Relaxed surfaces of CuLi2AlIn2Te6 (I-42d)

Miller indices refer to the conventional cell with roughly a = 6.3 Å, c = 37.3 Å. A slab's termination, or an adsorbate's site, needn't be the most stable one. Unless it was free, the lattice is the bulk crystal's, which may come from another functional.

A (110) slab (6 Al, 6 Cu, 12 In, 12 Li and 36 Te atoms), relaxed in r2SCAN:
72
Lattice="8.8721 0 0 -4.436 18.9202 0 0 0 25.5317" pbc="T T F"
Te 2.294 14.213 6.729
Te 2.199 1.291 6.862
Te 6.787 8.168 6.909
Te -2.213 14.293 7.07
Te 6.622 1.396 7.165
Te 2.221 8.079 7.237
Li 4.4 12.747 7.492
Li -0.057 6.584 7.648
In 0.15 12.987 7.699
Al 0.074 0.35 7.833
In 4.65 6.895 7.841
Cu 4.316 0.341 7.894
Li 2.238 2.847 9.141
Li 2.251 15.618 9.089
Cu 6.561 9.215 9.249
Te 4.325 4.655 9.435
Al 2.149 9.449 9.45
Te -0.126 10.823 9.432
Te 4.427 10.803 9.418
In -2.234 15.788 9.425
In 6.612 3.03 9.454
Te 0.074 4.578 9.461
Te 0.097 17.364 9.564
Te 4.319 17.375 9.582
Te 2.196 14.145 11.496
Te 2.223 1.371 11.554
Te 6.608 7.945 11.551
Li 0.007 12.498 11.624
Te 6.653 1.386 11.748
In 0.003 6.272 11.718
Li 4.403 6.288 11.67
Te 2.241 7.992 11.668
In 4.437 12.468 11.688
Te -2.176 14.123 11.696
Al 0.001 18.836 11.75
Cu 4.429 18.894 11.704
In 2.219 3.007 13.843
Te 4.478 4.663 13.836
Cu 2.211 9.434 13.828
Al 6.655 9.376 13.782
Te -0.001 10.846 13.784
In 2.221 15.732 13.813
Li 6.662 3.038 13.908
Li -2.251 15.748 13.862
Te 4.459 17.452 13.864
Te -0.022 4.685 14.036
Te 4.441 10.831 13.978
Te -0.046 17.405 13.981
Te 2.101 7.915 15.949
Te 6.751 7.904 15.968
Te 2.209 1.343 16.114
Te 6.528 1.363 16.1
In 4.42 6.327 16.106
In -0.042 12.49 16.078
Te 2.292 14.038 16.071
Te -2.329 14.115 16.097
Al 4.367 18.909 16.082
Cu -0.093 18.675 16.283
Li 0.033 6.158 16.443
Li 4.456 12.307 16.391
Cu 6.534 9.801 17.638
Al 2.292 9.81 17.699
In -2.004 16.355 17.69
In 6.805 3.527 17.833
Li 2.161 16.044 17.884
Li 2.182 3.287 18.04
Te 4.439 17.539 18.295
Te -0.032 10.857 18.367
Te 4.441 4.833 18.462
Te 0.133 17.628 18.622
Te 4.417 10.751 18.67
Te 0.076 4.752 18.803

A (103) slab (4 Al, 4 Cu, 8 In, 8 Li and 24 Te atoms), relaxed in r2SCAN with the first 18 atoms held:
48
Lattice="6.2735 0 0 -3.1367 21.1312 0 0 0 25.0142" pbc="T T F"
Te 4.776 9.213 10.71
Te 1.618 16.109 10.662
Te 1.618 2.317 10.758
In 0 0.12 11.442
In 3.137 7.043 11.383
Al 0 14.147 11.413
Te 4.728 4.834 12.09
Te 1.546 12.152 12.227
Te -1.568 19.049 12.178
Cu 3.137 2.883 12.817
Li 0 9.986 12.847
Li 3.137 16.911 12.787
Te -1.618 14.733 13.43
Te 1.497 7.816 13.519
Te 4.656 0.9 13.608
Li 0 5.647 14.191
Cu 3.137 12.75 14.221
Li 0 19.853 14.251
Te 1.94 10.618 7.532
Li 0.229 12.575 7.598
Te -1.301 17.317 7.621
Te 5.103 3.559 7.717
Li 2.603 18.292 8.076
Cu 3.25 4.945 8.411
Li 0.236 8.814 8.593
Li 3.391 1.736 8.761
Cu 3.619 15.798 9.122
Te 1.549 20.477 9.21
Te 1.418 6.316 9.254
Te -1.528 13.513 9.375
In -0.136 18.285 9.925
Al -0.085 4.212 9.964
In 3.01 11.299 9.956
Te 1.485 3.418 14.748
Te 1.46 17.618 14.807
Te 4.641 10.741 14.895
Al 0.022 1.346 15.653
In 3.149 8.423 15.724
In -0.013 15.334 15.681
Al 0.461 11.111 16.349
In 3.603 3.988 16.41
Te 1.791 13.313 16.399
In 3.574 18.142 16.48
Te -1.483 20.596 16.503
Te 4.881 6.401 16.582
Te 4.897 1.994 17.726
Te 1.401 9.227 17.743
Te -1.558 16.101 17.856

A (105) slab (6 Al, 6 Cu, 12 In, 12 Li and 36 Te atoms), relaxed in r2SCAN with the first 29 atoms held:
72
Lattice="6.2735 0 0 -3.1367 24.5755 0 0 0 28.5682" pbc="T T F"
Te 4.656 6.668 11.422
Cu 3.137 4.557 11.738
Te 4.728 2.492 12
In 3.137 0.179 12.184
Te 1.639 22.488 12.342
In 0 20.222 12.501
Te 1.591 17.909 12.685
Cu 0 15.844 12.946
Te 1.519 13.733 13.263
Li 0 11.466 13.391
Te 1.568 9.245 13.495
In 0 6.933 13.708
Te 1.618 4.637 13.872
Al 0 2.555 14.153
Te 1.546 0.427 14.491
Li 3.137 22.753 14.598
Te -1.639 20.487 14.757
Li 3.137 18.22 14.916
Te -1.591 15.97 15.024
Al 3.137 13.842 15.361
Te 4.754 11.76 15.643
In 3.137 9.464 15.806
Te 4.705 7.153 16.019
Li 3.137 4.932 16.123
Te 4.656 2.665 16.252
Cu 3.137 0.554 16.568
Te 1.591 23.064 16.83
In 0 20.751 17.014
Te 1.639 18.485 17.172
Te 4.877 6.451 7.138
Te 4.716 1.878 7.231
Te 1.518 21.79 7.566
In 3.553 4.24 7.987
Te 1.88 17.751 8.205
In 0.368 24.112 8.2
Te 1.681 13.252 8.543
Li 0.274 15.679 8.741
Cu 0.496 19.808 8.741
Te 1.599 8.681 8.84
Al -0.003 6.646 9.31
In 0.363 11.045 9.481
Li -0.076 2.153 9.608
Te 1.459 4.428 9.755
Li 2.973 22.103 9.902
Te -1.721 24.489 9.973
Te -1.594 19.98 10.217
Al 3.072 17.858 10.456
Te -1.479 15.821 10.812
In 3.115 13.631 10.95
Li 3.059 8.869 11.19
Te 4.565 11.182 11.254
Te 1.591 13.945 17.503
In -0.12 16.25 17.461
Cu -0.109 11.973 17.826
Te 1.506 9.803 18.073
Te 1.425 5.243 18.228
Li -0.049 7.561 18.34
In -0.001 2.796 18.554
Te 1.665 0.584 18.703
Al 3.046 23.144 19.044
Li 3.309 18.352 19.341
Te -1.708 20.967 19.271
Li 3.57 14.16 19.433
Al 3.622 9.964 19.552
Te -1.278 16.377 19.912
In 3.515 5.427 19.973
Te -1.252 11.923 20.156
Cu 0.1 22.175 20.388
Li 3.453 0.829 20.742
Te 4.64 7.833 20.668
Te 4.834 3.23 20.949
Te 1.964 23.366 21.374

A (106) slab (10 Al, 10 Cu, 20 In, 20 Li and 60 Te atoms), relaxed in r2SCAN:
120
Lattice="6.2735 0 0 0 53.3736 0 0 0 23.5218" pbc="T T F"
Te 1.624 2.329 6.902
Te 1.619 15.675 6.903
Te 1.5 37.567 6.928
Te 1.519 42.218 6.976
Te 1.501 50.965 6.979
Te 1.4 24.309 7.082
Te 1.432 10.923 7.217
Te 1.754 20.224 7.205
Te 1.638 28.93 7.194
Te 1.81 33.439 7.275
Te 1.703 46.79 7.33
Te 1.625 6.763 7.359
Li 0.189 13.469 7.384
Li 0.27 53.355 7.417
Li 0.28 17.93 7.52
Li 0.22 31.318 7.57
In 0.325 39.806 7.793
Cu 0.472 35.496 7.917
Cu 0.408 48.901 7.9
In 0.336 4.36 8.008
In 0.314 26.663 7.995
In 0.371 44.477 8.027
Al 0.307 8.819 8.126
Al 0.38 22.112 8.056
Te 4.558 0.074 9.308
Li 2.893 2.238 9.35
In 2.896 15.726 9.284
Li 2.929 37.691 9.291
In 2.931 51.127 9.284
Te 4.652 13.468 9.413
Li 3.033 24.383 9.387
Te 4.619 35.524 9.354
Li 3.013 42.246 9.361
In 3.085 11.2 9.493
Te 4.577 18.011 9.472
Cu 2.87 20.019 9.534
Al 3.029 33.391 9.507
Te 4.677 48.869 9.451
Cu 2.928 6.617 9.636
Te 4.56 22.131 9.567
In 3.089 29.147 9.607
Te 4.525 40.01 9.589
Al 3.123 46.782 9.553
Te 4.527 8.737 9.659
Te 4.768 31.348 9.663
Te 4.497 4.533 9.784
Te 4.506 26.681 9.757
Te 4.525 44.515 9.758
In 6.136 0.079 11.598
Li 6.18 13.468 11.642
Al 6.102 17.86 11.606
In 6.191 35.618 11.638
Te 1.45 46.646 11.622
Li 6.257 48.998 11.631
Te 1.482 19.934 11.748
Te 1.556 24.488 11.732
Te 1.572 42.385 11.739
Cu 6.266 44.458 11.719
Te 1.482 2.399 11.774
Te 1.425 6.595 11.771
Te 1.421 11.167 11.761
Te 1.425 15.738 11.751
Cu 6.266 31.249 11.803
Te 1.572 33.322 11.783
Te 1.615 37.853 11.761
Te 1.556 51.219 11.79
Al 6.102 4.473 11.916
Li 6.18 8.865 11.879
In 6.136 22.254 11.924
Li 6.257 26.708 11.89
Te 1.45 29.061 11.899
In 6.191 40.088 11.883
Te 4.497 17.8 13.738
Te 4.525 31.192 13.764
Te 4.506 49.026 13.765
Te 4.527 13.596 13.863
Cu 2.928 15.716 13.886
Te 4.525 35.697 13.933
Te 4.768 44.359 13.859
In 3.089 46.56 13.915
Te 4.56 0.202 13.955
Cu 2.87 2.314 13.988
Te 4.577 4.322 14.05
In 3.085 11.133 14.029
Al 3.123 28.924 13.969
Al 3.029 42.316 14.015
Te 4.652 8.865 14.109
Te 4.677 26.837 14.07
Li 3.033 51.324 14.135
In 2.896 6.607 14.238
Li 2.893 20.095 14.172
Te 4.558 22.259 14.213
In 2.931 24.58 14.238
Li 3.013 33.461 14.16
Li 2.929 38.015 14.231
Te 4.619 40.182 14.168
Al 0.307 13.514 15.396
Al 0.38 0.221 15.465
In 0.336 17.973 15.513
In 0.371 31.23 15.495
In 0.314 49.044 15.527
Cu 0.408 26.806 15.622
Cu 0.472 40.211 15.605
In 0.325 35.9 15.729
Li 0.28 4.403 16.002
Li 0.22 44.388 15.951
Li 0.189 8.864 16.138
Li 0.27 22.352 16.105
Te 1.625 15.57 16.163
Te 1.703 28.916 16.191
Te 1.81 42.268 16.247
Te 1.754 2.109 16.317
Te 1.432 11.41 16.305
Te 1.638 46.776 16.328
Te 1.4 51.398 16.44
Te 1.501 24.742 16.543
Te 1.519 33.489 16.546
Te 1.619 6.658 16.619
Te 1.624 20.004 16.619
Te 1.5 38.139 16.594
